Relaxed structures from a DFT study of Ge on C's site next to a vacancy of C in C (Fd-3m)

They can include metastable forms and reference structures, such as a clean host or a free molecule. Learned potentials proposed many of the starting structures, and made any amorphous part.

A periodic cell (C254Ge, net moment 2 μB), relaxed in r2SCAN:
255
Lattice="-7.1201 7.1201 7.1201 7.1201 -7.1201 7.1201 7.1201 7.1201 -7.1201" pbc="T T T"
C 6.233 6.231 -6.225
C 7.117 5.342 -5.337
C 5.34 7.122 -5.34
C 6.225 4.452 -4.451
C 7.113 3.564 -3.561
C 10.637 3.591 -3.564
C 5.336 5.341 -3.562
C 2.669 2.668 -2.669
C 9.758 2.712 -2.665
C 4.447 4.449 -2.673
C 7.994 4.464 -2.67
C 6.224 6.234 -2.671
C 4.448 8.009 -2.671
C 2.673 9.785 -2.671
C 7.119 1.781 -1.781
C 1.783 3.559 -1.775
C 5.338 3.556 -1.785
C 8.874 3.584 -1.777
C 3.558 5.339 -1.783
C 7.111 5.346 -1.782
C 5.336 7.121 -1.781
C 3.56 8.897 -1.781
C 1.784 10.672 -1.782
C 10.643 1.902 -1.744
C 2.675 0.888 -0.886
C 9.813 0.913 -0.914
C 0.913 2.673 -0.866
C 4.45 2.665 -0.894
C 8.004 2.675 -0.89
C 2.671 4.448 -0.892
C 6.226 4.445 -0.898
C 4.447 6.227 -0.896
C 2.665 8.008 -0.896
C 6.227 8.009 -0.89
C 4.448 9.788 -0.89
C 0.023 -0.003 0.025
C 3.563 -0.001 0.002
C 1.793 1.779 0.015
C 5.341 1.777 -0.001
C 8.902 1.787 -0.003
C 0.004 3.565 0.011
C 3.561 3.552 -0.005
C 7.117 3.558 -0.001
C 1.777 5.338 -0.004
C 5.338 5.326 -0.014
C 3.555 7.116 -0.006
C 7.118 7.116 -0.004
C 1.765 8.9 -0.014
C 5.334 8.895 0.003
C 3.554 10.679 -0.004
C 2.671 -0.888 0.892
C 0.903 0.891 0.905
C 4.452 0.888 0.892
C 8.013 0.89 0.886
C 11.574 0.895 0.888
C -0.887 2.674 0.897
C 2.677 2.667 0.896
C 6.23 2.666 0.889
C 9.79 2.675 0.895
C 4.449 4.435 0.876
C 8.011 4.445 0.888
C 0.891 4.452 0.895
C -0.894 6.238 0.896
C 2.663 6.225 0.88
C 6.232 6.206 0.866
C 0.874 8.011 0.876
C 4.444 8.005 0.882
C 2.645 9.793 0.866
C 0.884 11.572 0.888
C 5.344 7.078 1.749
C 3.517 8.905 1.749
C 3.554 -1.776 1.781
C 1.784 0.003 1.789
C 5.341 -0.002 1.781
C 8.901 -0.001 1.775
C 0.002 1.782 1.786
C 3.564 1.779 1.784
C 7.121 1.778 1.778
C 10.681 1.781 1.78
C -1.78 3.564 1.786
C 1.78 3.558 1.783
C 5.341 3.554 1.777
C 8.9 3.558 1.783
C -0.003 5.342 1.783
C 3.556 5.315 1.757
C 7.124 5.329 1.775
C -1.782 7.125 1.784
C 1.754 7.117 1.757
C -0.007 8.902 1.777
C 1.768 10.686 1.775
C 4.444 6.199 2.628
C 6.265 7.889 2.635
C 2.638 8.005 2.628
C 4.327 9.826 2.635
C 2.645 -2.645 2.668
C 0.883 -0.882 2.673
C 4.448 -0.89 2.672
C 8.007 -0.896 2.669
C 11.567 -0.89 2.668
C -0.892 0.893 2.672
C 2.673 0.891 2.676
C 6.23 0.888 2.669
C 9.789 0.888 2.668
C -2.669 2.669 2.672
C 0.89 2.671 2.674
C 4.451 2.668 2.671
C 8.01 2.666 2.669
C 2.67 4.446 2.666
C 6.233 4.443 2.667
C -0.89 4.452 2.674
C -2.67 6.234 2.676
C 0.884 6.231 2.666
C -0.893 8.013 2.671
C 0.882 9.794 2.667
C 3.523 7.084 3.439
C 7.095 -3.584 3.583
C 1.765 -1.765 3.561
C 5.334 -1.782 3.565
C 8.895 -1.784 3.56
C -0.005 0.005 3.562
C 3.56 0.002 3.563
C 7.118 -0.002 3.559
C 10.678 -0.001 3.558
C -1.78 1.781 3.561
C 1.78 1.782 3.564
C 5.34 1.779 3.56
C 8.9 1.777 3.558
C -3.556 3.556 3.562
C 0.001 3.562 3.563
C 3.561 3.56 3.56
C 7.122 3.554 3.559
C -1.779 5.341 3.564
C 1.782 5.343 3.554
C 5.344 5.332 3.556
C -3.559 7.121 3.563
C -0.001 7.122 3.56
C 7.15 7.078 3.556
C -1.782 8.901 3.56
C 1.771 8.905 3.556
Ge 4.894 8.455 4.006
C 9.787 -0.892 4.448
C 8.008 0.888 4.447
C 6.228 2.668 4.448
C 8.023 4.435 4.45
C 4.454 4.452 4.446
C 2.693 6.254 4.428
C 0.891 8.015 4.446
C -0.893 9.789 4.448
C 4.444 -2.662 4.455
C 8.006 -2.673 4.457
C 2.665 -0.884 4.452
C 6.227 -0.89 4.451
C 0.888 0.893 4.453
C 4.448 0.891 4.451
C -0.89 2.671 4.453
C 2.669 2.672 4.452
C -2.668 4.449 4.453
C 0.893 4.454 4.451
C -4.445 6.227 4.452
C -0.889 6.231 4.452
C 6.271 6.199 4.455
C -2.67 8.009 4.451
C 6.265 -4.414 4.572
C 3.555 -1.773 5.344
C 7.118 -1.776 5.345
C 1.777 0.004 5.342
C 5.336 0.002 5.34
C 8.897 -0.001 5.337
C -0.002 1.782 5.343
C 3.558 1.782 5.342
C 7.115 1.779 5.335
C -1.779 3.56 5.343
C 1.781 3.566 5.342
C 5.34 3.56 5.339
C -3.558 5.339 5.342
C 0.004 5.342 5.342
C 7.143 5.315 5.343
C 3.575 5.359 5.325
C -5.335 7.116 5.344
C -1.779 7.119 5.342
C 1.797 7.136 5.325
C -3.559 8.897 5.34
C 7.15 -5.335 5.383
C 5.344 -3.529 5.383
C 5.46 7.084 5.376
C 2.663 -2.659 6.236
C 0.887 -0.888 6.228
C 4.447 -0.884 6.234
C 8.007 -0.888 6.228
C 2.667 0.892 6.233
C 6.224 0.891 6.227
C 0.887 2.671 6.236
C 4.447 2.673 6.23
C 8.003 2.667 6.222
C -4.449 4.448 6.228
C -0.89 4.448 6.236
C 6.233 4.446 6.23
C 2.675 4.462 6.225
C -6.22 6.225 6.236
C -2.669 6.228 6.233
C 0.9 6.236 6.225
C 4.471 6.254 6.206
C -0.889 8.008 6.23
C 6.271 -6.235 6.262
C 4.444 -4.408 6.262
C 6.232 -2.645 6.254
C 5.344 -5.335 7.129
C 3.556 -3.536 7.145
C 1.777 -1.775 7.123
C 5.338 -1.765 7.135
C 3.558 0.004 7.122
C 7.111 0.003 7.115
C 1.775 1.78 7.125
C 5.336 1.782 7.119
C -0.007 3.554 7.132
C 3.558 3.566 7.118
C 7.117 3.558 7.119
C -5.336 5.338 7.123
C -1.781 5.336 7.125
C 1.783 5.344 7.117
C 5.346 5.343 7.117
C 0.004 7.119 7.118
C 3.575 7.136 7.102
C 4.449 -2.656 8.025
C 2.671 -0.888 8.012
C 0.886 0.883 8.014
C 4.447 0.893 8.012
C -0.907 2.654 8.029
C 2.663 2.671 8.013
C 6.225 2.671 8.009
C -2.678 4.447 8.014
C 0.885 4.446 8.014
C 4.449 4.454 8.006
C -0.89 6.224 8.013
C 2.675 6.236 7.999
C 3.561 -1.775 8.909
C 1.783 -0.005 8.901
C -0.025 1.758 8.925
C 3.556 1.782 8.901
C -1.804 3.536 8.925
C 1.767 3.554 8.907
C 5.336 3.562 8.898
C -0.007 5.328 8.907
C 3.558 5.342 8.895
C 2.677 -2.676 9.793
C 0.913 -0.914 9.788
C 2.669 0.889 9.792
C 0.87 2.654 9.806
C 4.447 2.671 9.789
C -0.907 4.432 9.806
C 2.663 4.448 9.789
C 1.793 -1.794 10.681
C 1.777 1.775 10.685
C 3.556 3.56 10.679
C 0.897 0.885 11.576

A periodic cell (C254Ge, charge -1, net moment 1 μB), relaxed in r2SCAN:
255
Lattice="-7.1201 7.1201 7.1201 7.1201 -7.1201 7.1201 7.1201 7.1201 -7.1201" pbc="T T T"
C 7.104 5.354 -5.339
C 6.223 4.453 -4.447
C 9.745 4.477 -4.436
C 7.994 6.244 -4.449
C 7.112 3.563 -3.555
C 5.335 5.341 -3.559
C 8.875 5.363 -3.559
C 3.557 7.121 -3.557
C 10.558 3.576 -3.526
C 6.222 2.671 -2.665
C 4.446 4.452 -2.667
C 7.997 4.455 -2.663
C 2.668 6.232 -2.664
C 6.226 6.232 -2.672
C 4.45 8.012 -2.67
C 2.671 9.79 -2.67
C 9.74 2.683 -2.633
C 3.557 1.783 -1.78
C 7.101 1.779 -1.762
C 10.671 1.778 -1.771
C 5.335 3.561 -1.777
C 8.871 3.56 -1.752
C 3.56 5.345 -1.776
C 7.114 5.342 -1.778
C 1.785 7.127 -1.768
C 5.345 7.121 -1.785
C 3.564 8.905 -1.777
C 2.668 0.893 -0.89
C 6.219 0.893 -0.882
C 9.784 0.887 -0.883
C 13.348 0.886 -0.885
C 4.445 2.673 -0.887
C 7.991 2.671 -0.872
C 11.564 2.665 -0.892
C 6.225 4.449 -0.887
C 9.783 4.449 -0.884
C 2.668 4.457 -0.887
C 0.893 6.234 -0.886
C 4.454 6.236 -0.886
C 2.686 8.026 -0.87
C 0.891 9.796 -0.887
C -0.003 0.002 0.003
C 3.557 0.004 -0.002
C 7.116 0.001 0.004
C 10.677 -0.003 0.007
C 1.777 1.783 -0.001
C 5.332 1.78 0.006
C 8.894 1.779 0.007
C 12.457 1.78 0
C 3.557 3.564 0.002
C 7.112 3.557 0.011
C 10.678 3.558 0.001
C 5.344 5.337 0.001
C 1.786 5.355 0.008
C 0.011 7.127 0.007
C 3.588 7.15 0.025
C 1.803 8.924 0.024
C 2.667 -0.887 0.888
C 9.788 -0.891 0.894
C 13.341 -0.885 0.893
C 0.888 0.893 0.89
C 4.446 0.891 0.892
C 8.007 0.889 0.894
C 11.566 0.891 0.892
C 2.668 2.673 0.89
C 6.223 2.67 0.897
C 9.789 2.667 0.893
C 8.014 4.442 0.894
C 0.892 4.457 0.889
C 4.449 4.453 0.893
C -0.885 6.232 0.889
C 6.253 6.207 0.89
C 2.686 6.256 0.908
C 0.908 8.026 0.907
C 4.57 7.994 0.857
C -0.891 9.79 0.892
C 2.63 9.912 0.851
C 0.865 11.592 0.89
C 10.677 -1.781 1.784
C 1.776 0.004 1.779
C 5.337 -0.003 1.78
C 8.896 -0.002 1.783
C 12.454 0.004 1.781
C -0.002 1.783 1.778
C 3.558 1.78 1.78
C 7.117 1.777 1.784
C 10.678 1.779 1.782
C 1.78 3.564 1.779
C 5.337 3.559 1.783
C 8.903 3.555 1.782
C 0.003 5.345 1.782
C 3.564 5.347 1.785
C 7.134 5.326 1.78
C -1.779 7.121 1.779
C 1.804 7.15 1.809
C 5.382 7.093 1.767
C 0.001 8.905 1.786
C -1.783 10.679 1.783
C 1.749 10.72 1.777
Ge 4.004 9.345 2.225
C 9.786 -2.671 2.672
C 4.444 -0.897 2.666
C 8.005 -0.895 2.669
C 11.566 -0.889 2.673
C -0.895 0.895 2.669
C 2.67 0.891 2.667
C 6.228 0.886 2.672
C 9.788 0.889 2.673
C -2.67 2.671 2.669
C 0.891 2.673 2.667
C 4.449 2.67 2.671
C 8.01 2.667 2.673
C 6.232 4.446 2.672
C -0.889 4.452 2.668
C 2.671 4.453 2.671
C 0.893 6.236 2.675
C 4.452 6.23 2.674
C -0.891 8.012 2.671
C 6.259 7.97 2.674
C -2.672 9.791 2.671
C 0.881 9.792 2.678
C 2.635 7.995 2.792
C 5.322 -1.806 3.543
C 10.677 -3.559 3.562
C 8.893 -1.782 3.562
C -0.006 0.008 3.557
C 3.559 -0.003 3.558
C 7.116 -0.007 3.561
C -1.782 1.783 3.558
C 1.784 1.78 3.554
C 5.34 1.777 3.561
C 8.899 1.778 3.563
C -3.559 3.559 3.559
C 0.001 3.561 3.556
C 3.562 3.559 3.559
C 7.12 3.557 3.561
C -1.78 5.341 3.557
C 1.78 5.337 3.565
C 5.341 5.337 3.563
C -0.006 7.121 3.566
C 3.546 7.093 3.604
C 5.378 8.778 3.6
C -1.783 8.903 3.56
C 1.742 8.887 3.609
C 4.42 -2.7 4.426
C 7.997 -2.677 4.444
C 2.664 -0.887 4.449
C 6.221 -0.905 4.443
C 0.896 0.893 4.44
C 4.451 0.886 4.449
C -0.886 2.671 4.444
C 2.676 2.67 4.445
C 0.892 4.449 4.447
C 8.01 4.448 4.448
C -2.669 4.453 4.444
C -0.893 6.232 4.448
C -2.672 8.016 4.447
C 9.786 -4.448 4.45
C 8.011 0.888 4.456
C 6.231 2.667 4.452
C 4.45 4.446 4.453
C 2.668 6.207 4.475
C 6.234 6.221 4.455
C 0.861 8.011 4.478
C 4.452 7.97 4.48
C 5.322 -3.576 5.321
C 8.894 -3.558 5.339
C 3.554 -1.786 5.337
C 7.115 -1.784 5.337
C 1.782 0.001 5.338
C 5.34 -0.007 5.338
C 0.017 1.779 5.323
C 3.563 1.777 5.338
C 7.122 1.78 5.344
C -1.777 3.563 5.334
C 1.789 3.557 5.333
C 5.34 3.557 5.341
C 8.9 3.564 5.336
C 0.001 5.342 5.335
C 7.12 5.336 5.342
C -3.561 5.354 5.326
C -5.339 7.122 5.339
C -1.785 7.128 5.335
C 3.558 5.326 5.355
C 1.772 7.115 5.353
C 5.34 7.098 5.365
C 8.006 -4.45 6.227
C 6.222 -2.677 6.218
C 0.894 -0.892 6.229
C 4.448 -0.895 6.226
C -0.863 0.89 6.203
C 2.673 0.889 6.228
C 6.234 0.888 6.232
C -2.663 2.672 6.222
C 0.907 2.671 6.213
C 4.451 2.667 6.231
C 2.673 4.442 6.236
C 6.227 4.448 6.232
C -4.452 4.472 6.206
C -0.884 4.455 6.218
C -2.67 6.244 6.216
C 0.887 6.228 6.236
C 4.448 6.216 6.245
C 7.117 -3.558 7.115
C 1.782 -1.782 7.123
C 5.34 -1.782 7.115
C 0.011 -0.005 7.114
C 3.562 -0.002 7.118
C -1.732 1.767 7.084
C 1.786 1.779 7.116
C 5.341 1.778 7.121
C -3.564 3.6 7.091
C 0.027 3.56 7.093
C 3.56 3.555 7.124
C 7.114 3.564 7.121
C -5.346 5.349 7.116
C 1.781 5.338 7.123
C 5.336 5.335 7.128
C -1.781 5.363 7.096
C 6.229 -4.448 8.008
C 4.451 -2.671 8.008
C 2.672 -0.891 8.01
C 0.896 0.887 8.006
C 4.451 0.889 8.009
C -0.854 2.683 7.962
C 2.671 2.667 8.011
C 0.894 4.449 8.005
C 4.448 4.446 8.016
C -2.658 4.477 7.967
C -0.892 6.233 8.006
C -1.747 3.576 8.779
C 5.34 -3.559 8.898
C 3.562 -1.781 8.898
C 1.785 -0.003 8.898
C 0.007 1.778 8.893
C 3.56 1.779 8.9
C 1.779 3.558 8.899
C -3.565 5.34 8.897
C -0.005 5.334 8.896
C 2.674 -2.674 9.79
C 0.903 -0.904 9.79
C 4.451 -0.889 9.787
C 2.671 0.891 9.788
C 0.887 2.665 9.785
C -0.916 4.42 9.762
C 1.787 -1.785 10.678
C 0.023 -0.022 10.681
C 3.56 0.004 10.675
C 1.779 1.78 10.679
C -0.021 3.544 10.664
C -0.915 2.646 11.547
C 2.672 -0.885 11.563
C 0.893 0.886 11.57
C -0.004 1.774 12.458
C 0.887 -0.886 13.349

A periodic cell (C254Ge, charge -2), relaxed in r2SCAN:
255
Lattice="-7.1201 7.1201 7.1201 7.1201 -7.1201 7.1201 7.1201 7.1201 -7.1201" pbc="T T T"
C 6.227 6.227 -6.226
C 5.34 7.119 -5.336
C 4.451 6.229 -4.446
C 3.56 3.561 -3.559
C 5.342 5.339 -3.558
C 3.563 7.121 -3.557
C 2.67 2.673 -2.671
C 8.034 4.432 -2.688
C 4.451 4.451 -2.669
C 2.672 6.231 -2.669
C 6.236 6.228 -2.668
C 4.451 8.011 -2.666
C 2.67 9.793 -2.671
C 3.559 1.786 -1.785
C 8.928 3.527 -1.809
C 1.784 3.562 -1.776
C 5.342 3.562 -1.78
C 3.562 5.342 -1.777
C 7.134 5.332 -1.788
C 1.782 7.123 -1.781
C 5.341 7.122 -1.773
C 3.559 8.902 -1.778
C 2.673 0.899 -0.896
C 6.227 0.893 -0.892
C 9.791 0.864 -0.864
C 0.906 2.669 -0.873
C 4.451 2.674 -0.891
C 8.014 2.666 -0.895
C 2.672 4.451 -0.888
C 6.236 4.452 -0.892
C 0.894 6.231 -0.888
C 4.447 6.234 -0.885
C 2.663 8.011 -0.893
C 0 -0.001 0.005
C 3.558 0.017 -0.016
C 7.12 0.005 -0.001
C 10.678 -0.017 0.017
C 1.788 1.784 0.007
C 5.34 1.783 -0.001
C 8.9 1.774 0.004
C 0.016 3.561 0.017
C 3.563 3.563 0.002
C 7.123 3.558 -0.004
C 1.782 5.339 0.003
C 5.341 5.347 0.003
C 3.555 7.125 0.006
C 1.753 8.902 -0.025
C 2.671 -0.864 0.865
C 6.235 -0.878 0.885
C 9.793 -0.897 0.9
C 0.891 0.891 0.894
C 4.451 0.896 0.887
C 8.011 0.893 0.892
C 11.571 0.886 0.896
C -0.888 2.668 0.896
C 2.675 2.671 0.896
C 6.231 2.673 0.888
C 9.791 2.67 0.889
C 0.895 4.446 0.9
C 4.451 4.454 0.891
C 8.011 4.452 0.884
C 2.663 6.226 0.892
C 6.221 6.245 0.899
C 0.877 8.004 0.885
C 4.416 8.039 0.919
C 2.623 9.776 0.859
C 0.863 11.568 0.865
C 1.748 10.695 1.734
C 7.145 -1.754 1.782
C 10.68 -1.785 1.787
C 1.78 0.004 1.775
C 5.342 0.004 1.778
C 8.908 0.006 1.784
C 0 1.779 1.784
C 3.562 1.781 1.782
C 7.12 1.783 1.78
C 10.682 1.781 1.782
C -1.782 3.557 1.782
C 1.784 3.559 1.787
C 5.34 3.562 1.779
C 8.9 3.562 1.777
C -0.008 5.331 1.784
C 3.559 5.342 1.783
C 7.117 5.347 1.779
C 1.753 7.094 1.782
C 5.321 7.145 1.798
C -0.006 8.897 1.778
C 3.436 8.876 1.756
C -1.783 10.677 1.782
C -0.005 12.459 1.775
C 9.79 -2.671 2.673
C 6.26 -2.624 2.656
C 0.894 -0.895 2.667
C 4.453 -0.887 2.667
C 8.026 -0.873 2.669
C -0.889 0.888 2.674
C 2.671 0.888 2.67
C 6.232 0.896 2.669
C 9.795 0.895 2.671
C -2.671 2.669 2.671
C 0.89 2.667 2.674
C 4.45 2.671 2.67
C 8.01 2.674 2.668
C -0.896 4.444 2.671
C 2.67 4.449 2.673
C 6.228 4.454 2.669
C 0.872 6.213 2.669
C 4.443 6.236 2.676
C -0.897 8.007 2.669
C 2.623 7.979 2.656
C 0.886 9.786 2.667
C -0.889 11.568 2.67
C 1.808 -1.809 3.528
C 7.122 -3.556 3.564
C 8.904 -1.776 3.562
C 5.385 -1.749 3.575
C 0.003 -0.004 3.559
C 3.564 -0.006 3.555
C 7.136 0.017 3.562
C -1.78 1.779 3.563
C 1.78 1.776 3.562
C 5.338 1.781 3.558
C 8.904 1.786 3.56
C -0.003 3.556 3.563
C 3.558 3.559 3.561
C 7.118 3.563 3.557
C -1.788 5.335 3.56
C 1.775 5.335 3.562
C 5.337 5.342 3.561
C -0.018 7.103 3.562
C 3.555 7.117 3.564
C -1.783 8.901 3.557
C 1.748 8.854 3.575
C 0.005 10.674 3.555
C 2.687 -0.915 4.433
C 6.255 -0.864 4.449
C 4.449 0.888 4.448
C 8.015 0.899 4.447
C 6.224 2.671 4.444
C -2.674 4.449 4.449
C 4.446 4.449 4.449
C 8.008 4.451 4.447
C -0.901 6.224 4.447
C -2.672 8.015 4.444
C 0.863 7.984 4.449
C -0.889 9.79 4.448
C 6.26 -4.465 4.497
C 8.013 -2.667 4.453
C 4.572 -2.646 4.475
C 0.891 0.883 4.452
C -0.892 2.668 4.454
C 2.668 2.668 4.452
C 0.888 4.447 4.451
C 2.666 6.226 4.453
C 6.228 6.226 4.456
C 4.463 7.979 4.497
C 2.645 9.667 4.475
C 3.592 -1.809 5.311
C 7.131 -1.774 5.346
C 1.787 -0.015 5.332
C 5.344 0.004 5.339
C -0.003 1.778 5.347
C 3.557 1.776 5.34
C 7.112 1.784 5.331
C -1.783 3.56 5.342
C 1.777 3.557 5.343
C 5.333 3.559 5.335
C 8.895 3.562 5.335
C -3.563 5.344 5.335
C -0.004 5.337 5.339
C 3.557 5.335 5.344
C 7.116 5.339 5.337
C -1.785 7.127 5.331
C 1.773 7.108 5.346
C -0.005 8.895 5.339
C 7.145 -5.338 5.366
C 5.385 -3.546 5.371
C 5.337 7.094 5.366
C 3.544 8.854 5.371
C 6.235 -6.236 6.242
C 4.453 -4.454 6.234
C 2.687 -2.688 6.205
C 0.893 -0.894 6.226
C 4.453 -0.895 6.225
C -0.899 0.898 6.245
C 2.667 0.883 6.228
C 6.226 0.891 6.228
C -2.677 2.676 6.236
C 0.885 2.672 6.235
C 4.445 2.667 6.229
C 7.992 2.669 6.214
C 2.668 4.447 6.232
C 6.219 4.446 6.224
C -4.454 4.453 6.226
C -0.892 4.456 6.227
C -2.67 6.247 6.214
C 0.887 6.225 6.232
C 4.45 6.213 6.247
C 6.255 -2.672 6.256
C 5.342 -5.343 7.125
C 3.564 -3.566 7.115
C 1.787 -1.788 7.106
C 5.344 -1.781 7.124
C -0.005 0.004 7.125
C 3.56 -0.004 7.116
C 7.114 -0.001 7.119
C -1.799 1.798 7.146
C 1.772 1.778 7.123
C 5.336 1.779 7.119
C -3.565 3.564 7.117
C -0.006 3.564 7.126
C 3.556 3.556 7.122
C 7.102 3.561 7.104
C -5.347 5.346 7.109
C 1.78 5.337 7.123
C 5.335 5.331 7.127
C -1.783 5.366 7.095
C 4.449 -2.672 8.009
C 2.667 -0.892 8.004
C 6.226 -0.893 8.012
C 0.874 0.898 8.019
C 4.446 0.888 8.008
C -0.92 2.703 8.04
C 2.665 2.668 8.011
C 6.223 2.668 8.007
C 4.448 4.444 8.016
C -2.657 4.496 7.98
C 0.893 4.456 8.012
C 3.557 -1.781 8.897
C 1.772 0.002 8.899
C 5.336 -0.001 8.9
C -0.026 1.798 8.919
C 3.556 1.779 8.9
C 1.777 3.56 8.903
C -1.757 3.683 8.876
C -3.576 5.371 8.854
C -4.475 4.474 9.667
C 2.668 -2.669 9.788
C 0.885 -0.886 9.792
C 4.445 -0.891 9.788
C -0.92 0.919 9.823
C 2.665 0.891 9.789
C 0.883 2.676 9.796
C 4.448 2.669 9.79
Ge -3.116 3.115 10.236
C 3.558 -3.559 10.68
C 1.777 -1.778 10.677
C -0.006 0.005 10.684
C 3.556 0.001 10.677
C 1.777 1.782 10.681
C -1.757 1.756 10.804
C 2.668 -0.889 11.567
C 0.893 0.891 11.576
C 1.78 0.003 12.457
C 0.887 -0.889 13.346
